Relaxed structures: F-43m CuCl(110) on Cmcm Ta3N5(001)

2 cells of CuCl(110) on 2 of Ta3N5(001), with [1-10] along [100]; the film is strained by +2.8% and −3.9% in the plane and +1.4% along its normal. The learned potential PET-MAD placed the film on the substrate, for up to three pairs of terminations. DFT then relaxed up to 6 Å on each side of the interface, with the rest of the substrate held and the rest of the film rigid, and the same atoms of each slab alone.

The interface (24 Cl, 24 Cu, 50 N and 30 Ta atoms), relaxed in r2SCAN+rVV10:
128
Lattice="3.874 0 0 0 10.2404 0 0 0 61.44" pbc="T T F"
N 1.934 2.02 6.844
N 3.871 7.14 6.844
Ta 3.871 1.461 7.11
Ta 1.934 6.581 7.11
N 1.935 4.817 7.566
N 3.872 9.937 7.566
Ta 1.936 3.241 8.669
Ta 3.873 8.361 8.669
N 3.873 2.507 8.779
N 1.936 7.627 8.779
N 1.939 4.658 10.177
N 0.002 9.778 10.177
N 1.937 1.987 10.581
N 3.873 7.107 10.581
Ta 0.002 1.381 10.778
Ta 1.94 6.501 10.778
Ta 1.937 3.752 11.991
Ta 0 8.872 11.991
N 0 3.158 12.131
N 1.937 8.278 12.131
N 0 0.482 12.598
N 1.937 5.602 12.598
Ta 0 2.016 13.942
N 1.937 2.694 13.942
Ta 1.937 7.136 13.942
N 0 7.814 13.942
N 0 0.482 15.286
N 1.937 5.602 15.286
N 0 3.158 15.754
N 1.937 8.278 15.754
Ta 1.937 3.752 15.894
Ta 0 8.872 15.894
Ta 0 1.369 17.127
Ta 1.937 6.489 17.127
N 1.937 1.963 17.267
N 0 7.083 17.267
N 1.937 4.639 17.734
N 0 9.759 17.734
N 0 2.426 19.078
Ta 1.937 3.104 19.078
N 1.937 7.547 19.078
Ta 0 8.224 19.078
N 1.937 4.639 20.422
N 0 9.759 20.422
N 1.937 1.963 20.89
N 0 7.083 20.89
Ta 0 1.369 21.03
Ta 1.937 6.489 21.03
Ta 1.937 3.752 22.263
Ta 0 8.872 22.263
N 0 3.158 22.403
N 1.937 8.278 22.403
N 0 0.482 22.87
N 1.937 5.602 22.87
Ta 0 2.016 24.214
N 1.937 2.694 24.214
Ta 1.937 7.136 24.214
N 0 7.814 24.214
N 0 0.482 25.558
N 1.937 5.602 25.558
N 0 3.158 26.026
N 1.937 8.278 26.026
Ta 1.937 3.752 26.166
Ta 0 8.872 26.166
Ta 3.859 1.37 27.387
Ta 1.953 6.491 27.387
N 1.921 1.967 27.583
N 0.016 7.087 27.583
N 1.954 4.636 27.973
N 3.859 9.755 27.973
N 3.844 2.45 29.427
Ta 1.903 3.155 29.402
N 1.966 7.569 29.43
Ta 0.032 8.274 29.403
N 1.825 4.799 30.493
N 0.105 9.919 30.492
Ta 0.009 1.357 31.225
Ta 1.926 6.476 31.228
N 1.907 2.034 31.355
N 0.029 7.156 31.36
Cu 2.011 3.765 32.194
Cu 3.804 8.891 32.196
Cl 3.542 0.403 33.543
Cl 2.281 5.508 33.544
Cl 0.989 2.911 35.242
Cl 0.969 8.05 35.208
Cu 2.885 2.039 35.975
Cu 2.867 7.182 35.966
Cu 1.568 4.03 37.09
Cu 1.496 9.145 37.08
Cl 3.284 0.292 37.337
Cl 3.329 5.438 37.315
Cu 3.125 1.725 39.147
Cl 1.186 2.985 39.149
Cu 3.125 6.845 39.147
Cl 1.186 8.105 39.149
Cl 3.123 0.425 41.059
Cu 1.188 4.285 41.058
Cl 3.123 5.545 41.059
Cu 1.188 9.405 41.058
Cu 3.125 1.725 42.968
Cl 1.186 2.985 42.97
Cu 3.125 6.845 42.968
Cl 1.186 8.105 42.97
Cl 3.123 0.425 44.881
Cu 1.188 4.285 44.879
Cl 3.123 5.545 44.881
Cu 1.188 9.405 44.879
Cu 3.125 1.725 46.789
Cl 1.186 2.985 46.791
Cu 3.125 6.845 46.789
Cl 1.186 8.105 46.791
Cl 3.123 0.425 48.702
Cu 1.188 4.285 48.7
Cl 3.123 5.545 48.702
Cu 1.188 9.405 48.7
Cl 1.181 2.78 50.428
Cl 1.181 7.901 50.428
Cu 3.119 1.644 50.973
Cu 3.119 6.764 50.973
Cl 3.115 5.075 52.452
Cl 3.115 10.195 52.452
Cu 1.182 3.476 52.567
Cu 1.182 8.596 52.567
Cu 3.118 1.965 53.559
Cu 3.118 7.085 53.559
Cl 1.18 2.615 54.607
Cl 1.18 7.735 54.607

The strained slab of F-43m CuCl(110) alone (24 Cl and 24 Cu atoms), relaxed in r2SCAN+rVV10:
48
Lattice="3.874 0 0 0 10.2404 0 0 0 34.56" pbc="T T F"
Cl 3.096 0.024 6.595
Cl 3.106 5.146 6.593
Cu 1.172 4.487 7.636
Cu 1.16 9.607 7.638
Cu 3.098 0.866 8.642
Cu 3.11 5.984 8.643
Cl 1.159 2.479 8.743
Cl 1.165 7.6 8.748
Cu 1.159 4.173 10.221
Cu 1.151 9.296 10.219
Cl 3.093 0.194 10.787
Cl 3.097 5.313 10.788
Cu 3.098 1.705 12.507
Cl 1.158 2.965 12.508
Cu 3.098 6.825 12.507
Cl 1.158 8.085 12.508
Cl 3.095 0.405 14.419
Cu 1.161 4.265 14.417
Cl 3.095 5.525 14.419
Cu 1.161 9.385 14.417
Cu 3.098 1.705 16.328
Cl 1.158 2.965 16.33
Cu 3.098 6.825 16.328
Cl 1.158 8.085 16.33
Cl 3.095 0.405 18.24
Cu 1.161 4.265 18.238
Cl 3.095 5.525 18.24
Cu 1.161 9.385 18.238
Cu 3.098 1.705 20.149
Cu 3.098 6.825 20.149
Cl 1.158 2.965 20.151
Cl 1.158 8.085 20.151
Cl 3.095 0.405 22.061
Cu 1.161 4.265 22.06
Cl 3.095 5.525 22.061
Cu 1.161 9.385 22.06
Cl 1.153 2.761 23.788
Cl 1.153 7.881 23.788
Cu 3.092 1.624 24.333
Cu 3.092 6.745 24.333
Cl 3.088 5.056 25.811
Cl 3.088 10.176 25.811
Cu 1.154 3.456 25.927
Cu 1.154 8.576 25.927
Cu 3.091 1.945 26.919
Cu 3.091 7.065 26.919
Cl 1.152 2.595 27.967
Cl 1.152 7.715 27.967
